Relaxed structures from a DFT study of gaseous MoCl4(OiPr); name: tetrachloro(isopropoxo)molybdenum

They can include metastable forms and fragments. An ion may have rearranged or come apart. Learned potentials proposed many of the starting structures.

The cation of MoCl4(OiPr) (3 C, 4 Cl, 7 H, 1 Mo and 1 O atoms, charge +1, singlet), relaxed in ωB97X-D3(BJ):
16
pbc="F F F"
Mo 0.1 -1.813 -1.428
Cl 2.223 -2.27 -1.259
Cl -1.37 -2.589 0.063
Cl -0.493 -0.646 -3.177
Cl -0.315 -3.72 -2.518
C 1.051 0.809 1.493
C -0.215 0.483 0.723
C -0.941 1.669 0.116
O 0.161 -0.406 -0.376
H 1.545 -0.103 1.857
H 0.778 1.421 2.366
H 1.752 1.386 0.872
H -0.9 -0.144 1.321
H -1.823 1.35 -0.457
H -0.27 2.253 -0.532
H -1.284 2.32 0.934

The anion of MoCl4(OiPr) (3 C, 4 Cl, 7 H, 1 Mo and 1 O atoms, charge -1, triplet), relaxed in ωB97X-D3(BJ):
16
pbc="F F F"
Mo -1.27 0.434 1.828
Cl -2.484 -1.55 2.355
Cl -3.202 1.463 1.142
Cl -0.398 0.49 3.952
Cl -0.077 2.48 1.355
C 1.482 -1.294 -0.781
C 0.657 -0.063 -0.424
C -0.056 0.543 -1.625
O -0.316 -0.477 0.538
H 1.954 -1.714 0.121
H 0.839 -2.071 -1.227
H 2.273 -1.031 -1.502
H 1.302 0.702 0.037
H -0.741 -0.195 -2.073
H 0.674 0.86 -2.388
H -0.636 1.423 -1.31
